Relaxed structures: R-3m BaSiF6(11-20) on I-42d CuAlS2(101)

2 cells of BaSiF6(11-20) on 2 of CuAlS2(101), with [1-102] along [11-1]; the film is strained by +4.3% and +3.6% in the plane and −2.4% along its normal. The learned potential PET-MAD placed the film on the substrate, for up to three pairs of terminations. DFT then relaxed up to 6 Å on each side of the interface, with the rest of the substrate held and the rest of the film rigid, and the same atoms of each slab alone.

The interface (16 Al, 12 Ba, 16 Cu, 72 F, 32 S and 12 Si atoms), relaxed in r2SCAN+rVV10:
160
Lattice="-2.6386 5.8518 0 -7.9158 -5.8518 0 0 0 53.76" pbc="T T F"
S -9.568 -1.872 7.072
S -4.291 -1.872 7.072
Cu -8.013 -3.168 7.682
Cu -5.374 2.683 7.682
Cu -8.242 -0.597 8.31
Cu -2.965 -0.597 8.31
S -6.486 -4.327 8.611
S -3.848 1.525 8.611
Al -5.192 -2.464 9.015
Al -2.554 3.387 9.015
S -6.527 -0.74 9.728
S -1.249 -0.739 9.728
Al -7.925 -4.789 10.31
Al -5.286 1.062 10.31
S -6.608 2.801 10.867
S -1.331 2.801 10.867
Cu -7.917 -1.281 11.471
Cu -2.64 -1.281 11.471
S -9.27 0.474 12.066
S -3.993 0.474 12.066
Cu -5.277 -3.618 12.655
Cu -2.639 2.234 12.655
S -6.596 -1.842 13.275
S -3.958 4.01 13.275
Al -5.277 -0.097 13.833
Al -2.639 5.755 13.833
S -6.562 1.663 14.421
S -1.285 1.663 14.421
Al -7.916 -2.428 15.01
Al -5.277 3.424 15.01
S -9.235 -0.683 15.568
S -3.958 -0.683 15.568
Cu -7.916 1.093 16.188
Cu -2.639 1.093 16.188
S -6.631 -2.999 16.776
S -3.993 2.853 16.776
Cu -5.277 -1.238 17.365
Cu -2.639 4.614 17.365
S -6.597 0.538 17.985
S -1.319 0.538 17.985
Al -7.916 -3.569 18.543
Al -5.277 2.283 18.543
S -9.2 -1.809 19.132
S -3.923 -1.809 19.132
Al -7.886 -0.055 19.739
Al -2.636 -0.057 19.716
S -6.543 -4.138 20.247
S -3.982 1.673 20.31
Cu -2.652 3.448 20.931
Cu -5.241 -2.366 20.964
S -6.596 -0.581 21.518
S -1.366 -0.62 21.476
Cu -7.788 -4.814 22.029
Cu -5.191 1.156 22.247
S -9.039 -2.955 22.52
S -6.607 2.906 22.804
Al -2.583 -1.207 23.324
Al -7.971 -1.061 23.274
Al -3.021 2.434 23.523
S -9.264 0.626 23.928
S -3.884 0.478 24.053
Al -5.479 -3.389 24.456
S -3.733 3.996 24.802
S -6.727 -1.648 25.01
F -7.429 2.269 26.105
F -1.619 -0.118 26.87
F -9.721 0.171 26.957
F -5.382 2.97 27.116
F -4.665 -1.53 27.508
Si -4.229 -3.124 27.8
Ba -3.612 1.228 27.925
Ba -7.812 -1.516 27.987
Si -0.414 -0.057 28.023
F -6.504 1.071 27.976
F -2.742 4.112 27.988
F -8.637 -4.222 28.125
F -5.773 -3.392 28.394
F -1.632 -0.328 29.214
F -9.813 0.082 29.287
F -6.23 3.058 29.309
F -8.45 -2.801 30.311
F -6.924 -0.372 30.295
F -4.514 0.064 30.262
F -2.932 2.517 30.281
F -5.356 -1.825 31.433
Ba -2.386 -1.631 31.448
Ba -6.366 -4.532 31.465
Si -5.7 -0.166 31.465
F -1.358 1.119 31.452
F -6.059 1.481 31.495
Si -1.739 2.765 31.47
F -2.131 4.408 31.485
F -8.451 -2.866 32.647
F -4.493 0.06 32.647
F -6.887 -0.413 32.654
F -2.929 2.513 32.654
F -5.562 -3.348 33.755
F -1.604 -0.422 33.755
F -9.777 0.066 33.761
F -5.819 2.993 33.761
Si -4.374 -3.101 34.946
Ba -7.671 -1.644 34.941
F -4.77 -1.45 34.947
Si -0.416 -0.175 34.946
F -6.631 1.091 34.95
Ba -3.713 1.282 34.941
F -0.812 1.476 34.947
F -2.673 4.017 34.95
F -5.567 -3.339 36.136
F -1.609 -0.413 36.136
F -9.771 0.06 36.129
F -5.813 2.986 36.129
F -8.457 -2.859 37.242
F -6.882 -0.422 37.236
F -4.5 0.067 37.242
F -2.924 2.504 37.236
Ba -6.352 -4.57 38.422
F -5.311 -1.835 38.431
Ba -2.394 -1.644 38.422
Si -5.693 -0.175 38.428
F -1.353 1.091 38.431
F -6.089 1.476 38.428
Si -1.735 2.751 38.428
F -2.131 4.402 38.428
F -8.451 -2.866 39.61
F -6.887 -0.413 39.617
F -4.493 0.06 39.61
F -2.929 2.513 39.617
F -5.562 -3.348 40.717
F -1.604 -0.422 40.717
F -9.777 0.066 40.724
F -5.819 2.993 40.724
Si -4.375 -3.103 41.899
F -4.763 -1.456 41.909
Si -0.417 -0.177 41.899
F -6.622 1.103 41.916
F -0.805 1.469 41.909
F -2.665 4.029 41.916
Ba -7.669 -1.641 41.958
Ba -3.712 1.285 41.958
F -5.575 -3.348 43.09
F -1.617 -0.422 43.09
F -9.776 0.072 43.093
F -5.818 2.998 43.093
F -8.447 -2.975 44.262
F -6.893 -0.312 44.263
F -4.489 -0.049 44.262
F -2.935 2.614 44.263
Ba -6.35 -4.567 45.347
Ba -2.392 -1.641 45.347
F -5.488 -1.889 45.471
F -9.853 -1.391 45.46
Si -5.691 -0.176 45.498
F -1.53 1.037 45.471
F -5.895 1.535 45.46
Si -1.733 2.749 45.498
F -8.417 -3.031 46.622
F -6.922 -0.239 46.623
F -4.459 -0.105 46.622
F -2.964 2.687 46.623

The strained slab of R-3m BaSiF6(11-20) alone (12 Ba, 72 F and 12 Si atoms), relaxed in r2SCAN+rVV10:
96
Lattice="-2.6386 5.8518 0 -7.9158 -5.8518 0 0 0 33.6" pbc="T T F"
F -5.584 -3.168 6.889
F -1.626 -0.243 6.889
F -9.709 -0.121 6.887
F -5.751 2.804 6.887
F -8.504 -4.322 8.047
Si -4.347 -3.107 8.01
F -4.546 -1.396 8.047
Si -0.389 -0.181 8.01
F -6.786 1.034 8.046
F -2.828 3.96 8.046
Ba -7.644 -1.644 8.153
Ba -3.687 1.282 8.153
F -5.545 -3.238 9.249
F -1.587 -0.311 9.25
F -9.746 -0.055 9.251
F -5.788 2.872 9.251
F -8.425 -2.853 10.402
F -6.873 -0.434 10.408
F -4.468 0.073 10.401
F -2.916 2.492 10.408
Ba -6.326 -4.57 11.535
Ba -2.368 -1.644 11.535
F -5.292 -1.827 11.584
Si -5.667 -0.179 11.59
F -1.333 1.1 11.584
F -6.046 1.468 11.586
Si -1.709 2.747 11.59
F -2.088 4.394 11.586
F -8.425 -2.869 12.762
F -6.861 -0.416 12.768
F -4.467 0.057 12.762
F -2.903 2.509 12.768
F -5.536 -3.351 13.869
F -1.578 -0.425 13.869
F -9.751 0.063 13.875
F -5.793 2.989 13.875
Si -4.347 -3.104 15.061
Ba -7.645 -1.647 15.056
F -4.744 -1.453 15.061
Si -0.39 -0.178 15.061
F -6.604 1.088 15.064
Ba -3.687 1.279 15.056
F -0.786 1.473 15.061
F -2.647 4.014 15.064
F -5.541 -3.342 16.25
F -1.583 -0.416 16.25
F -9.744 0.057 16.243
F -5.787 2.983 16.243
F -8.431 -2.862 17.357
F -6.856 -0.425 17.35
F -4.473 0.063 17.357
F -2.898 2.5 17.35
Ba -6.326 -4.573 18.537
F -5.285 -1.838 18.545
Ba -2.368 -1.647 18.537
Si -5.667 -0.178 18.542
F -1.327 1.088 18.545
F -6.063 1.473 18.542
Si -1.709 2.748 18.542
F -2.105 4.399 18.542
F -8.425 -2.869 19.724
F -6.861 -0.416 19.731
F -4.467 0.057 19.724
F -2.903 2.509 19.731
F -5.536 -3.351 20.831
F -1.578 -0.425 20.831
F -9.751 0.063 20.838
F -5.793 2.989 20.838
Si -4.349 -3.106 22.013
F -4.737 -1.46 22.023
Si -0.391 -0.18 22.013
F -6.596 1.1 22.03
F -0.779 1.466 22.023
F -2.639 4.026 22.03
Ba -7.643 -1.644 22.072
Ba -3.685 1.282 22.072
F -5.549 -3.351 23.204
F -1.591 -0.425 23.204
F -9.75 0.069 23.207
F -5.792 2.995 23.207
F -8.421 -2.978 24.377
F -6.867 -0.315 24.377
F -4.463 -0.053 24.377
F -2.909 2.61 24.377
Ba -6.324 -4.57 25.461
Ba -2.366 -1.644 25.461
F -5.462 -1.892 25.585
F -9.827 -1.394 25.574
Si -5.665 -0.18 25.613
F -1.504 1.034 25.585
F -5.869 1.532 25.574
Si -1.707 2.746 25.613
F -8.391 -3.034 26.736
F -6.896 -0.242 26.737
F -4.433 -0.108 26.736
F -2.938 2.684 26.737
